Relaxed surfaces of SO2 (Aea2)

Miller indices refer to the conventional cell with roughly a = 6.0 Å, b = 5.9 Å, c = 6.0 Å. A slab's termination, or an adsorbate's site, needn't be the most stable one. Unless it was free, the lattice is the bulk crystal's, which may come from another functional.

A (100) slab (12 O and 6 S atoms), relaxed in r2SCAN:
18
Lattice="4.2931 0 0 -0.205 4.2882 0 0 0 30.27" pbc="T T F"
O 3.052 0.001 6.812
S 4.005 4.284 7.667
O 0.118 1.152 8.508
O 2.121 3.299 9.795
S 2.058 2.127 10.635
O 0.903 2.006 11.491
O 2.947 4.15 12.789
S -0.186 4.27 13.637
O 0.086 1.147 14.484
O 2.13 3.291 15.786
S 2.063 2.126 16.633
O 0.903 2.005 17.481
O 2.947 4.15 18.78
S -0.191 4.271 19.635
O 0.077 1.154 20.475
O 2.162 3.296 21.762
S 1.961 2.14 22.603
O 0.803 2.145 23.458

A (120) slab (20 O and 10 S atoms), relaxed in r2SCAN with the first 12 atoms held:
30
Lattice="6.2147 0 0 3.1073 6.6832 0 0 0 27.1445" pbc="T T F"
O 6.972 2.525 11.534
O 6.972 5.735 11.801
S 6.216 1.372 11.956
O 3.865 3.693 12.111
O 0.758 0.219 12.378
S 3.108 4.057 13.284
O 3.865 1.212 14.189
O 3.865 4.422 14.456
S 3.108 0.059 14.611
O 6.972 2.38 14.766
O 6.972 5.589 15.034
S 6.216 2.744 15.939
O 1.079 0.047 6.821
S 3.276 6.649 7.93
O 3.893 3.814 8.746
O 0.663 0.389 9.219
S 3.112 2.739 9.305
O 7.099 5.008 9.456
O 3.824 1.535 9.653
S 6.285 5.351 10.592
O 3.799 6.595 16.899
O 6.972 3.061 17.125
S 3.094 5.374 17.203
O 3.819 1.086 17.307
O 3.865 4.316 17.81
S 3.311 1.384 18.626
O 6.962 5.284 19.382
O 4.275 1.739 19.63
S 6.437 4.056 19.933
O 7.386 3.053 20.328

A (010) slab (20 O and 10 S atoms), relaxed in r2SCAN:
30
Lattice="5.9908 0 0 0 6.2147 0 0 0 27.2288" pbc="T T F"
O 3.698 2.129 6.82
O 5.288 5.236 6.82
S 3.039 3.055 7.701
S 5.947 6.162 7.701
O 2.071 2.507 8.622
O 0.924 5.615 8.622
O 5.126 2.384 9.762
O 3.86 5.491 9.762
S 2.999 0.03 10.641
S 5.987 3.138 10.641
O 0.819 2.378 11.551
O 2.177 5.486 11.551
O 3.832 2.366 12.715
O 5.154 5.473 12.715
S 0 0.015 13.614
S 2.995 3.122 13.614
O 2.159 2.366 14.513
O 0.837 5.473 14.513
O 5.172 2.378 15.678
O 3.814 5.486 15.678
S 2.992 0.03 16.587
S 0.003 3.138 16.587
O 0.865 2.384 17.467
O 2.131 5.491 17.467
O 3.92 2.507 18.607
O 5.066 5.615 18.607
S 2.952 3.055 19.528
S 0.044 6.162 19.528
O 2.293 2.129 20.409
O 0.702 5.236 20.409

A (211) slab (20 O and 10 S atoms), relaxed in r2SCAN with the first 11 atoms held:
30
Lattice="4.2931 0 0 0.4101 10.4616 0 0 0 26.0383" pbc="T T F"
O 3.616 9.835 11.221
O 1.367 7.331 11.381
O 4.228 3.902 11.711
S 2.455 10.42 11.845
O 1.978 1.399 11.871
S 4.294 3.431 13.073
O 3.411 6.32 13.677
O 1.162 3.816 13.837
O 4.022 0.387 14.167
S 2.25 6.904 14.301
O 2.183 8.345 14.327
O 0.539 0.425 6.729
S 0.167 0.1 8.077
O 3.445 2.921 8.651
O 1.143 0.368 9.109
O 0.449 7.652 9.121
S 2.265 3.459 9.281
O 2.162 4.895 9.361
S 0.351 7.012 10.403
S 4.533 10.268 15.479
O 3.142 2.787 16.15
O 0.961 0.211 16.284
S 1.86 3.289 16.573
O 4.152 7.253 16.682
O 1.821 4.67 17.001
S 4.361 6.803 18.034
O 3.407 9.884 18.571
O 1.2 7.34 18.744
S 1.771 0.03 19.025
O 1.708 1.468 19.044
